Relaxed structures: amorphous Hf59Ti31Si10 oxide

A learned potential made each cell by melting and quenching, and DFT then relaxed it at 0 K.

A cell of the glass, with its volume free (Hf20O66Si3Ti10), relaxed in r2SCAN+rVV10:
99
Lattice="10.6516 0 0 0 10.6516 0 0 0 10.6516" pbc="T T T"
Ti 4.16 5.201 0.02
Ti 10.101 1.963 0.569
O 0.421 9.385 0.606
Hf 0.4 4.822 0.754
O 8.637 8.158 0.79
O 5.92 9.935 0.923
O 3.293 9.975 0.852
O 4.611 6.772 1.024
O 6.957 1.795 1.3
O 5.393 4.236 1.424
O 2.365 5.092 1.447
Ti 4.769 8.629 1.364
O 4.27 1.837 1.561
Ti 9.637 9.381 1.571
Si 5.619 2.669 1.794
O 0.33 2.978 1.947
O 9.434 0.728 1.961
O 7.976 5.829 2.204
O 0.154 6.033 2.37
Hf 6.008 5.891 2.598
O 6.116 7.902 2.622
Hf 3.432 0.418 2.699
O 3.977 9.07 3.038
O 1.449 10.565 3.047
Ti 2.231 5.865 3.139
Ti 9.238 6.677 3.135
Hf 7.781 1.366 3.214
O 10.013 8.514 3.171
O 6.116 2.697 3.369
O 4.003 5.891 3.539
Hf 0.394 1.698 3.564
O 7.576 10.072 3.647
O 9.183 2.603 3.929
O 4.978 0.404 4.028
O 2.453 1.995 3.979
O 1.587 7.344 4.242
Hf 5.743 9.04 4.273
O 6.507 5.398 4.478
Hf 0.888 9.231 4.466
O 10.015 0.162 4.64
O 1.706 4.789 4.568
O 9.541 5.76 4.691
O 7.906 7.748 4.765
O 4.114 3.651 5.109
O 7.364 1.561 5.278
Hf 5.372 2.049 5.252
O 5.079 7.585 5.426
O 0.488 2.457 5.48
Ti 2.267 3.178 5.491
Hf 8.504 9.599 5.459
Hf 4.734 5.645 5.561
Hf 0.585 6.141 5.861
Hf 9.12 2.31 6.027
O 10.27 8.534 5.951
Hf 7.894 6.144 6.101
O 6.572 9.748 6.081
O 1.825 10.055 6.148
O 4.112 0.906 6.408
O 8.355 3.948 6.87
O 6.167 5.43 6.974
O 1.63 7.385 7.027
Si 3.157 10.403 7.02
O 8.883 0.399 7.104
O 5.683 2.812 7.115
O 0.978 4.572 7.079
O 3.465 5.705 7.171
O 9.693 6.13 7.197
O 3.964 9.03 7.171
O 2.843 2.905 7.262
O 7.56 7.594 7.531
Ti 0.6 8.819 7.671
Hf 6.018 8.926 7.888
O 9.982 2.408 8.044
Ti 3.275 7.376 8.276
Si 9.736 0.843 8.434
Hf 4.44 1.921 8.424
Ti 2.482 4.423 8.369
O 2.93 0.44 8.516
Hf 6.651 4.132 8.451
Hf 9.972 4.531 8.535
O 0.423 10.609 8.474
O 5.524 0.143 8.713
O 9.938 8.376 8.678
O 4.855 7.735 9.039
O 2.027 8.623 9.032
O 8.099 5.325 9.094
O 7.375 9.229 9.407
Hf 8.534 7.349 9.497
O 6.211 2.397 9.553
O 3.694 3.505 9.55
O 1.113 4.139 9.556
O 2.868 6.011 9.557
O 5.558 5.268 9.654
O 8.922 0.829 9.871
O 10.195 6.087 10.08
Hf 6.839 0.421 10.19
Hf 1.843 10.294 10.163
O 9.546 3.544 10.54
O 0.992 1.418 10.592

A cell of the glass, with its volume free (Hf19O66Si4Ti10), relaxed in r2SCAN+rVV10:
99
Lattice="10.7151 0 0 0 10.7151 0 0 0 10.7151" pbc="T T T"
Hf 8.467 9.626 0.008
O 6.717 4.579 0.242
Ti 0.112 7.172 0.251
Ti 7.774 6.081 0.35
O 6.561 10.44 0.391
Hf 7.998 2.951 0.561
O 0.537 9.198 0.639
O 10.006 2.38 0.726
O 3.924 3.24 0.698
Hf 2.115 4.254 0.875
O 2.808 7.946 1.025
O 3.301 0.099 1.154
O 0.837 5.871 1.251
O 8.749 4.798 1.478
O 9.241 7.993 1.535
O 6.766 1.896 1.776
O 1.746 2.514 1.763
O 8.77 10.689 1.754
O 6.79 6.49 1.978
Ti 2.25 9.297 2.087
Ti 6.685 10.713 2.184
Hf 3.711 1.87 2.27
O 0.783 0.149 2.59
Hf 10.692 2.072 2.579
O 8.664 2.829 2.819
Hf 10.099 9.487 2.78
O 2.512 5.022 2.981
Ti 7.779 7.376 3.03
O 0.91 8.111 3.037
O 7.177 9.114 3.033
O 4.863 3.378 3.066
Si 8.964 4.523 3.13
O 5.288 0.719 3.227
O 10.617 4.128 3.311
Hf 0.764 6.072 3.419
O 9.339 6.188 3.5
O 3.176 9.641 3.564
Hf 6.705 2.558 3.748
O 2.663 2.278 4.054
O 7.572 4.424 4.165
Hf 3.629 4.178 4.451
O 9.548 9.988 4.565
O 6.998 6.975 4.736
O 7.792 1.233 4.779
O 10.459 1.751 4.781
Si 9.248 0.714 5.258
O 1.084 6.078 5.328
O 5.508 3.33 5.408
O 4.521 5.8 5.363
Hf 3.313 9.977 5.485
O 4.99 8.704 5.564
Hf 1.631 1.85 5.841
Si 6.484 8.121 5.757
O 1.501 10.626 5.856
Hf 6.552 5.091 6.01
O 2.516 8.197 6.223
O 7.568 9.186 6.203
O 3.717 1.131 6.266
O 2.767 3.653 6.259
Ti 3.967 7.115 6.618
O 8.359 4.961 6.78
O 9.351 0.445 6.89
Hf 0.921 6.985 7.041
O 6.185 7.021 6.988
O 9.953 8.024 6.973
Ti 4.795 2.54 7.059
O 6.313 1.625 7.275
Ti 8.943 9.438 7.411
O 0.804 2.508 7.611
O 2.782 6.076 7.65
O 5.62 4.327 7.727
O 0.207 5.286 7.883
Hf 2.035 4.138 8.226
O 4.308 8.061 8.168
Ti 9.051 5.176 8.416
O 3.715 2.987 8.594
O 7.47 9.507 8.722
O 4.699 0.408 9.023
Hf 6.664 0.831 9.022
O 7.51 6.1 9.021
Hf 6.195 7.685 9.04
O 10.035 9.384 9.223
O 8.907 3.597 9.298
Hf 10.432 2.148 9.401
O 2.326 9.365 9.361
O 1.139 7.239 9.453
O 0.92 0.663 9.832
O 8.6 0.978 9.831
Hf 5.04 4.157 9.8
Hf 3.248 7.26 9.823
Si 0.809 9.802 9.847
O 5.085 6.249 9.912
O 6.338 2.5 9.962
O 1.072 3.55 9.97
O 2.965 5.165 9.978
O 9.548 6.238 10.158
Ti 3.846 10.17 10.195
O 4.803 8.697 10.381
O 7.374 7.935 10.678

A cell of the glass, with its volume free (Hf20O66Si3Ti10), relaxed in r2SCAN+rVV10:
99
Lattice="10.7234 0 0 0 10.7234 0 0 0 10.7234" pbc="T T T"
O 4.207 1.964 0.203
Ti 0.853 10.241 0.268
O 9.651 9.655 0.38
O 7.728 0.851 0.469
O 8.014 5.335 0.757
O 4.802 4.613 0.98
O 2.85 7.02 1.047
O 6.904 3.189 1.092
O 5.993 7.084 1.317
O 1.32 1.134 1.444
Hf 9.948 5.141 1.382
O 9.828 7.332 1.499
O 5.426 0.359 1.702
Hf 3.437 1.003 1.772
Hf 2.934 4.958 1.757
Hf 5.743 9.024 2.009
O 9.428 3.041 2.067
O 0.94 4.137 2.105
Hf 6.454 5.037 2.052
O 0.803 9.395 2.05
Hf 7.788 1.828 2.273
O 7.692 9.31 2.351
Ti 9.463 9.325 2.394
O 3.608 9.389 2.399
Ti 0.162 2.032 2.539
O 3.248 2.922 2.543
Hf 2.092 8.019 2.603
O 9.613 0.587 2.678
O 4.558 5.646 3.275
O 1.912 6.09 3.267
O 9.623 5.407 3.425
O 7.293 3.734 3.576
O 7.051 6.319 3.662
O 3.384 0.663 3.915
O 6.945 1.11 3.918
O 9.906 8.45 3.966
O 0.932 2.53 4.116
O 5.316 8.461 4.051
Hf 0.634 4.703 4.228
Ti 5.423 6.57 4.511
Ti 3.874 9.631 4.494
Hf 3.087 2.575 4.59
O 2.515 8.446 4.642
O 4.915 3.219 4.72
Hf 8.166 5.007 4.926
Ti 6.443 2.364 5.092
O 0.531 6.471 5.385
Si 10.175 7.707 5.351
O 9.951 4.189 5.612
O 2.208 4.179 5.663
O 6.383 5.548 5.903
O 7.735 3.255 6.09
O 4.107 6.735 6.133
O 8.815 7.148 6.069
O 4.199 10.114 6.193
O 0.39 8.695 6.259
O 5.923 1.322 6.516
O 3.346 1.943 6.529
Hf 2.154 7.206 6.484
O 10.194 1.027 6.596
Si 4.487 0.807 6.95
Hf 9.447 2.802 7.08
Ti 2.348 3.742 7.5
Hf 0.338 10.282 7.497
Hf 5.334 5.903 7.567
O 2.116 0.201 7.869
O 0.497 3.506 7.933
O 4.1 4.323 7.921
O 1.797 5.635 7.983
O 6.677 7.423 7.952
Ti 8.518 7.745 7.954
O 2.233 8.16 8.113
O 9.258 9.42 8.134
O 8.822 4.648 8.218
O 4.425 0.597 8.599
O 10.052 6.899 8.572
O 8.695 2.121 8.858
Ti 10.497 4.977 8.941
O 6.969 10.535 8.917
O 2.691 2.512 9.029
Si 2.86 0.885 9.11
O 4.347 6.908 9.203
O 6.136 2.566 9.422
O 6.22 5.132 9.381
O 0.137 0.346 9.469
Hf 8.721 0.23 9.572
Hf 2.362 6.851 9.728
Hf 4.459 3.707 9.912
Hf 7.738 3.76 9.898
O 8.161 7.781 9.916
Hf 6.14 7.429 10.076
Hf 5.837 0.665 10.309
O 1.059 8.525 10.287
O 9.865 3.968 10.365
O 2.701 4.821 10.441
O 2.697 0.009 10.492
O 0.393 6.071 10.542
Ti 10.001 7.761 10.475
O 5.546 9.23 10.688

A cell of the glass, with its volume free (Hf19O66Si4Ti10), relaxed in r2SCAN+rVV10:
99
Lattice="10.5125 0 0 0 10.5125 0 0 0 10.5125" pbc="T T T"
O 9.067 2.658 0.121
Hf 7.967 6.1 0.206
O 6.129 6.684 0.227
O 2.84 9.412 0.34
Ti 9.784 1.027 0.409
O 9.876 5.111 0.422
Hf 4.918 5.151 0.437
O 1.161 1.235 0.508
O 6.588 9.544 0.599
Hf 2.244 7.099 0.706
Ti 2.184 2.771 0.986
Ti 7.344 2.774 1.215
O 3.554 3.887 1.508
O 3.977 6.713 1.661
O 8.254 1.068 1.816
O 10.303 10.323 1.814
O 5.803 1.765 1.899
O 5.952 4.119 1.969
O 1.388 8.346 2.024
Hf 1.837 10.342 1.98
O 1.382 5.963 2.121
O 8.286 6.217 2.214
O 0.888 3.334 2.258
Hf 6.268 10.392 2.334
O 2.934 1.604 2.403
O 8.308 3.748 2.549
Hf 10.093 5.031 2.53
O 4.732 9.213 2.708
Hf 4.492 2.917 3.071
Ti 4.689 7.487 3.166
O 7.8 9.452 3.24
Ti 9.236 0.225 3.38
Hf 6.914 5.074 3.505
O 6.421 7.158 3.588
O 4.762 5.135 3.825
O 2.302 9.618 3.841
O 0.548 1.115 3.937
O 10.044 6.65 3.893
Hf 1.36 7.487 3.914
O 5.01 1.127 4.239
Ti 1.134 2.848 4.17
O 10.142 9.241 4.221
O 10.207 4.013 4.338
Hf 8.381 7.779 4.272
O 2.956 3.447 4.409
O 3.379 7.135 4.419
O 8.262 1.219 4.564
O 6.397 3.661 4.931
Ti 3.374 5.246 5.074
O 1.565 5.641 5.064
O 7.805 5.889 5.239
Ti 1.181 10.108 5.17
Si 4.379 0.524 5.622
O 2.756 0.753 5.922
Hf 7.193 2.102 5.942
O 1.351 8.387 5.863
O 4.735 9.468 5.852
O 8.14 8.594 5.999
O 0.983 2.979 6.132
Hf 10.389 4.689 6.326
O 0.181 0.444 6.54
O 8.544 3.651 6.595
O 5.329 1.318 6.729
O 4.34 5.09 6.704
Hf 6.564 5.116 6.715
O 10.005 6.579 6.94
O 6.162 7.052 7.146
O 8.094 1.272 7.588
Hf 1.587 1.65 7.561
O 1.724 5.418 7.585
Hf 4.978 8.615 7.595
O 6.399 3.314 7.687
Hf 8.32 7.545 7.653
Hf 1.195 7.554 7.704
Ti 9.514 0.156 7.94
O 3.153 2.843 7.872
O 3.18 7.916 7.957
O 10.05 8.828 8.057
Ti 3.26 4.686 8.34
O 7.824 5.581 8.34
O 6.963 9.149 8.42
O 10.11 4.27 8.482
O 2.063 10.459 8.545
O 10.411 1.495 8.807
Hf 5.105 1.99 8.775
Hf 8.208 3.241 8.757
O 4.634 10.262 8.863
O 4.7 3.911 9.418
Si 0.429 4.977 9.695
O 0.857 6.618 9.67
Si 3.216 10.479 9.667
O 3.402 5.961 9.796
O 8.804 10.359 9.845
O 6.734 1.924 9.873
O 8.449 7.854 9.876
Si 7.584 9.266 9.915
O 1.678 3.982 10.025
O 3.555 1.498 10.207
O 7.225 4.253 10.381
